Relaxed surfaces of Ba3Ge2Ni2S3 (I4/mmm)

Miller indices refer to the conventional cell with roughly a = 4.4 Å, c = 25.6 Å. A slab's termination, or an adsorbate's site, needn't be the most stable one. Unless it was free, the lattice is the bulk crystal's, which may come from another functional.

A (001) slab (Ba3Ge2Ni2S3), relaxed in r2SCAN+rVV10 with the first 5 atoms held:
10
Lattice="4.4203 0 0 0 4.4203 0 0 0 25.1162" pbc="T T F"
S 0 0 10.967
Ba 2.21 2.21 11.208
Ni 0 0 13.145
Ge 2.21 0 14.091
Ge 0 2.21 14.091
Ba 0 0 7.922
S 2.21 2.21 7.996
Ni 2.21 2.21 15.085
Ba 0 0 16.877
S 2.21 2.21 17.275
